Relaxed surfaces of VCr7Ca8O32 (I222)

Miller indices refer to the conventional cell with roughly a = 10.2 Å, b = 20.5 Å, c = 6.3 Å. A slab's termination, or an adsorbate's site, needn't be the most stable one. Unless it was free, the lattice is the bulk crystal's, which may come from another functional.

A (120) slab with H added as an adsorbate (16 Ca, 14 Cr, 1 H, 64 O and 2 V atoms, net moment 1 μB), relaxed in r2SCAN+U with the first 40 atoms held:
97
Lattice="6.2748 0 0 0 28.9547 0 0 0 21.3319" pbc="T T F"
O 5.703 3.625 6.26
O 5.277 7.275 6.322
O 5.764 10.826 6.325
O 5.097 14.464 6.254
O 5.749 18.129 6.33
O 5.274 21.707 6.325
O 5.711 25.337 6.318
O 5.262 28.934 6.309
O 3.633 2.322 7.421
O 3.641 4.928 7.428
O 1.033 1.296 7.479
Cr 4.654 3.622 7.475
O 1.042 5.946 7.49
O 1.063 8.543 7.53
O 3.672 9.58 7.507
Cr 4.721 10.86 7.544
O 3.739 12.191 7.472
O 1.027 15.805 7.535
O 3.719 16.775 7.484
O 3.662 19.384 7.51
O 1.054 20.421 7.522
O 1.045 23.02 7.507
O 3.663 24.035 7.506
Cr 4.684 25.337 7.55
O 3.661 26.637 7.507
O 1.041 27.652 7.513
Cr 0.016 28.951 7.54
Cr 0.031 7.25 7.553
O 1.046 13.152 7.555
V 0.001 14.473 7.629
Cr 4.707 18.101 7.551
Cr 0.027 21.718 7.558
Ca 3.173 0.006 7.682
Ca 1.503 3.621 7.655
Ca 3.187 7.242 7.695
Ca 1.556 10.86 7.707
Ca 1.543 18.102 7.712
Ca 3.183 21.716 7.701
Ca 1.528 25.337 7.694
Ca 3.129 14.481 7.771
O 5.615 3.618 8.824
O 5.309 0.017 8.877
O 5.318 7.24 8.888
O 5.678 10.851 8.896
O 5.668 18.109 8.9
O 5.318 21.72 8.893
O 5.666 25.336 8.887
O 5.237 14.477 8.963
O 2.115 3.591 9.893
O 2.526 7.273 9.937
O 2.18 10.867 9.948
O 2.174 18.081 9.947
O 2.529 21.717 9.938
O 2.18 25.331 9.932
O 2.534 28.939 9.923
O 2.467 14.481 9.999
Ca 4.674 0.013 11.115
Ca 6.261 3.598 11.051
Ca 4.671 7.234 11.109
Ca 0.04 10.865 11.14
Ca 0.036 18.098 11.144
Ca 4.666 21.723 11.13
Ca 0.043 25.341 11.123
V 3.154 3.626 11.225
Ca 4.638 14.481 11.173
O 0.562 1.307 11.312
O 4.196 2.308 11.31
O 4.196 4.937 11.256
O 0.528 5.942 11.283
Cr 1.549 7.237 11.275
O 4.182 9.55 11.324
Cr 3.158 10.85 11.289
O 4.176 12.15 11.344
O 4.172 16.804 11.348
Cr 3.154 18.104 11.288
O 4.177 19.403 11.315
O 0.523 20.418 11.319
Cr 1.547 21.717 11.275
O 0.527 23.018 11.319
O 4.185 24.036 11.319
Cr 3.162 25.337 11.27
O 4.183 26.636 11.308
O 0.521 27.658 11.309
Cr 1.56 28.947 11.265
O 0.535 8.539 11.358
O 0.498 13.175 11.404
Cr 1.515 14.479 11.355
O 0.497 15.78 11.408
O 2.576 7.169 12.516
O 2.128 10.84 12.519
O 2.125 18.12 12.518
O 2.574 21.716 12.508
O 2.134 25.342 12.502
O 2.591 28.938 12.496
O 1.941 3.719 12.603
O 2.564 14.476 12.571
H 2.042 4.504 13.154

A (120) slab (16 Ca, 14 Cr, 64 O and 2 V atoms, net moment 2 μB), relaxed in r2SCAN+U with the first 40 atoms held:
96
Lattice="6.2748 0 0 0 28.9547 0 0 0 21.3319" pbc="T T F"
O 5.703 3.625 6.26
O 5.277 7.275 6.322
O 5.764 10.826 6.325
O 5.097 14.464 6.254
O 5.749 18.129 6.33
O 5.274 21.707 6.325
O 5.711 25.337 6.318
O 5.262 28.934 6.309
O 3.633 2.322 7.421
O 3.641 4.928 7.428
O 1.033 1.296 7.479
Cr 4.654 3.622 7.475
O 1.042 5.946 7.49
O 1.063 8.543 7.53
O 3.672 9.58 7.507
Cr 4.721 10.86 7.544
O 3.739 12.191 7.472
O 1.027 15.805 7.535
O 3.719 16.775 7.484
O 3.662 19.384 7.51
O 1.054 20.421 7.522
O 1.045 23.02 7.507
O 3.663 24.035 7.506
Cr 4.684 25.337 7.55
O 3.661 26.637 7.507
O 1.041 27.652 7.513
Cr 0.016 28.951 7.54
Cr 0.031 7.25 7.553
O 1.046 13.152 7.555
V 0.001 14.473 7.629
Cr 4.707 18.101 7.551
Cr 0.027 21.718 7.558
Ca 3.173 0.006 7.682
Ca 1.503 3.621 7.655
Ca 3.187 7.242 7.695
Ca 1.556 10.86 7.707
Ca 1.543 18.102 7.712
Ca 3.183 21.716 7.701
Ca 1.528 25.337 7.694
Ca 3.129 14.481 7.771
O 5.606 3.616 8.832
O 5.31 0.018 8.879
O 5.323 7.231 8.892
O 5.679 10.852 8.895
O 5.668 18.11 8.9
O 5.318 21.721 8.893
O 5.666 25.337 8.887
O 5.237 14.478 8.963
O 2.531 -0.002 9.928
O 2.1 3.628 9.866
O 2.542 7.257 9.939
O 2.185 10.875 9.942
O 2.174 18.089 9.947
O 2.529 21.725 9.937
O 2.181 25.341 9.931
O 2.469 14.49 9.999
Ca 4.682 0.005 11.114
Ca 6.268 3.626 11.059
Ca 4.693 7.248 11.126
Ca 0.049 10.865 11.139
Ca 0.036 18.101 11.144
Ca 4.666 21.725 11.131
Ca 0.046 25.345 11.123
V 3.14 3.632 11.198
Ca 4.64 14.486 11.174
Cr 1.571 0.004 11.277
O 0.583 1.33 11.346
O 4.169 2.301 11.289
O 4.183 4.955 11.273
Cr 1.583 7.247 11.289
O 0.534 8.527 11.329
O 4.199 9.565 11.307
Cr 3.167 10.858 11.281
O 4.178 12.162 11.342
O 4.172 16.811 11.348
Cr 3.154 18.111 11.287
O 4.179 19.41 11.315
O 0.524 20.425 11.318
Cr 1.547 21.725 11.275
O 0.526 23.026 11.318
O 4.183 24.041 11.317
Cr 3.165 25.344 11.267
O 4.192 26.64 11.303
O 0.525 27.676 11.315
O 0.601 5.916 11.36
O 0.503 13.179 11.403
Cr 1.517 14.485 11.355
O 0.496 15.785 11.408
O 2.627 7.279 12.509
O 2.138 10.836 12.512
O 2.125 18.128 12.518
O 2.574 21.724 12.507
O 2.137 25.355 12.5
O 2.613 28.929 12.498
O 1.963 3.641 12.574
O 2.565 14.484 12.57
